Relaxed structures: P-3m1 MgO2H2(0001) on R-3m Ca2Pt3O8(0001)

4 cells of MgO2H2(0001) on 1 of Ca2Pt3O8(0001), with [1-210] along [1-210]; the film is strained by −0.2% and −0.2% in the plane and +0.3% along its normal. The learned potential PET-MAD placed the film on the substrate, for up to three pairs of terminations. DFT then relaxed up to 6 Å on each side of the interface, with the rest of the substrate held and the rest of the film rigid, and the same atoms of each slab alone.

The interface (10 Ca, 32 H, 16 Mg, 72 O and 15 Pt atoms), relaxed in r2SCAN+rVV10:
145
Lattice="6.2275 0 0 -3.1138 5.3932 0 0 0 56" pbc="T T F"
Ca 6.223 0.005 6.624
O 1.746 1.011 7.269
O 4.475 1.016 7.265
O 3.114 3.379 7.268
O 0.001 3.599 7.344
Pt 3.113 0.012 8.333
Pt 1.563 2.697 8.333
Pt 4.664 2.698 8.333
O 3.111 1.802 9.322
O -0.001 1.978 9.408
O -1.403 4.41 9.412
O 1.402 4.41 9.409
Ca 0 0.002 10.593
Ca 0 3.596 11.199
O 0 1.61 12.346
O -1.72 4.588 12.346
O 1.72 4.588 12.346
O 3.114 1.798 12.474
Pt 1.557 0.899 13.438
Pt 4.671 0.899 13.438
Pt 3.114 3.595 13.438
O 0 0 14.401
O 3.114 0.188 14.529
O 1.72 2.603 14.529
O 4.508 2.603 14.529
Ca 0 3.595 15.663
Ca 3.114 1.798 16.316
O -1.394 2.791 17.449
O 1.394 2.791 17.449
O 0 5.205 17.449
O 0 0 17.577
Pt 0 1.798 18.541
Pt -1.557 4.494 18.541
Pt 1.557 4.494 18.541
O 0 3.595 19.505
O 1.394 0.805 19.632
O 4.833 0.805 19.632
O 3.114 3.783 19.632
Ca 3.114 1.798 20.766
Ca 0 0 21.419
O 1.72 0.993 22.552
O 4.508 0.993 22.552
O 3.114 3.408 22.552
O 0 3.595 22.68
Pt 3.114 0 23.644
Pt -1.557 2.697 23.644
Pt 1.557 2.697 23.644
O 3.114 1.798 24.608
O 0 1.986 24.735
O -1.394 4.4 24.735
O 1.394 4.4 24.735
Ca 3.113 5.392 25.863
Ca -0.002 3.593 26.508
O -0.004 1.61 27.649
O -1.72 4.58 27.649
O 1.714 4.582 27.647
O 3.109 1.792 27.768
Pt 1.559 0.897 28.728
Pt 4.66 0.897 28.728
Pt 3.11 3.583 28.728
O 3.109 5.388 29.688
O 3.11 0.186 29.786
O 1.72 2.595 29.786
O 4.497 2.594 29.787
Ca -0.006 3.588 30.731
H 3.103 5.379 31.545
H 3.104 0.383 31.573
H 1.889 2.488 31.572
H 4.321 2.488 31.57
O 1.547 2.681 32.474
O 4.658 2.681 32.474
O -0.012 5.381 32.474
O 3.1 5.376 32.516
Mg -0.012 1.751 33.527
Mg -1.597 4.495 33.527
Mg 1.572 4.495 33.529
Mg 3.102 1.783 33.619
O -0.012 3.58 34.519
O 1.539 0.881 34.615
O 4.664 0.881 34.616
O 3.102 3.586 34.616
H -0.012 3.579 35.48
H 1.521 0.871 35.576
H 4.676 0.872 35.577
H 3.102 3.604 35.577
H 1.548 2.677 36.173
H 4.651 2.679 36.173
H -0.017 5.382 36.173
H 3.096 5.378 36.173
O 1.542 2.681 37.135
O 4.655 2.681 37.135
O -0.015 5.377 37.135
O 3.099 5.377 37.135
Mg -0.015 1.782 38.174
Mg 3.099 1.782 38.174
Mg -1.572 4.479 38.174
Mg 1.542 4.479 38.174
O 1.542 0.883 39.214
O 4.655 0.883 39.214
O -0.015 3.58 39.214
O 3.099 3.58 39.214
H 1.542 0.883 40.179
H 4.655 0.883 40.179
H -0.015 3.58 40.179
H 3.099 3.58 40.179
H 1.542 2.681 40.758
H 4.655 2.681 40.758
H -0.015 5.377 40.758
H 3.099 5.377 40.758
O 1.542 2.681 41.723
O 4.655 2.681 41.723
O -0.015 5.377 41.723
O 3.099 5.377 41.723
Mg -0.015 1.782 42.762
Mg 3.099 1.782 42.762
Mg -1.572 4.479 42.762
Mg 1.542 4.479 42.762
O 1.542 0.883 43.802
O 4.655 0.883 43.802
O -0.015 3.58 43.802
O 3.099 3.58 43.802
H 1.542 0.883 44.767
H 4.655 0.883 44.767
H -0.015 3.58 44.767
H 3.099 3.58 44.767
H 1.54 2.675 45.396
H 4.654 2.675 45.396
H -0.017 5.371 45.396
H 3.097 5.371 45.396
O 1.546 2.68 46.355
O 4.66 2.68 46.355
O -0.011 5.376 46.355
O 3.103 5.376 46.355
Mg -0.013 1.78 47.401
Mg 3.101 1.78 47.401
Mg -1.569 4.477 47.401
Mg 1.544 4.477 47.401
O 1.545 0.881 48.425
O 4.659 0.881 48.425
O -0.012 3.578 48.425
O 3.102 3.578 48.425
H 1.55 0.884 49.38
H 4.664 0.884 49.38
H -0.007 3.58 49.38
H 3.107 3.58 49.38

The strained slab of P-3m1 MgO2H2(0001) alone (32 H, 16 Mg and 32 O atoms), relaxed in r2SCAN+rVV10:
80
Lattice="6.2275 0 0 -3.1138 5.3932 0 0 0 32" pbc="T T F"
H 1.541 2.674 7.086
H 4.654 2.674 7.086
H -0.016 5.37 7.086
H 3.097 5.37 7.086
O 1.539 2.675 8.041
O 4.653 2.675 8.041
O -0.018 5.372 8.041
O 3.096 5.372 8.041
Mg -0.018 1.776 9.074
Mg 3.096 1.776 9.074
Mg -1.575 4.473 9.074
Mg 1.539 4.473 9.074
O 1.539 0.877 10.117
O 4.653 0.877 10.117
O -0.018 3.574 10.117
O 3.096 3.574 10.117
H 1.537 0.879 11.078
H 4.651 0.879 11.078
H -0.02 3.575 11.078
H 3.094 3.575 11.078
H 1.536 2.678 11.703
H 4.65 2.678 11.703
H -0.02 5.375 11.703
H 3.093 5.375 11.703
O 1.537 2.679 12.664
O 4.651 2.679 12.664
O -0.02 5.375 12.664
O 3.094 5.375 12.664
Mg -0.02 1.78 13.704
Mg 3.094 1.78 13.704
Mg -1.576 4.476 13.704
Mg 1.537 4.476 13.704
O 1.537 0.881 14.743
O 4.651 0.881 14.743
O -0.02 3.577 14.743
O 3.094 3.577 14.743
H 1.538 0.881 15.708
H 4.651 0.881 15.708
H -0.019 3.578 15.708
H 3.094 3.578 15.708
H 1.537 2.679 16.287
H 4.651 2.679 16.287
H -0.02 5.375 16.287
H 3.094 5.375 16.287
O 1.537 2.679 17.252
O 4.651 2.679 17.252
O -0.02 5.375 17.252
O 3.094 5.375 17.252
Mg -0.02 1.78 18.292
Mg 3.094 1.78 18.292
Mg -1.576 4.476 18.292
Mg 1.537 4.476 18.292
O 1.537 0.881 19.331
O 4.651 0.881 19.331
O -0.02 3.577 19.331
O 3.094 3.577 19.331
H 1.538 0.881 20.296
H 4.651 0.881 20.296
H -0.019 3.578 20.296
H 3.094 3.578 20.296
H 1.536 2.673 20.925
H 4.65 2.673 20.925
H -0.021 5.369 20.925
H 3.093 5.369 20.925
O 1.542 2.677 21.884
O 4.656 2.677 21.884
O -0.015 5.374 21.884
O 3.099 5.374 21.884
Mg -0.017 1.778 22.93
Mg 3.097 1.778 22.93
Mg -1.573 4.474 22.93
Mg 1.54 4.474 22.93
O 1.541 0.879 23.955
O 4.655 0.879 23.955
O -0.016 3.575 23.955
O 3.098 3.575 23.955
H 1.546 0.882 24.91
H 4.659 0.882 24.91
H -0.011 3.578 24.91
H 3.103 3.578 24.91
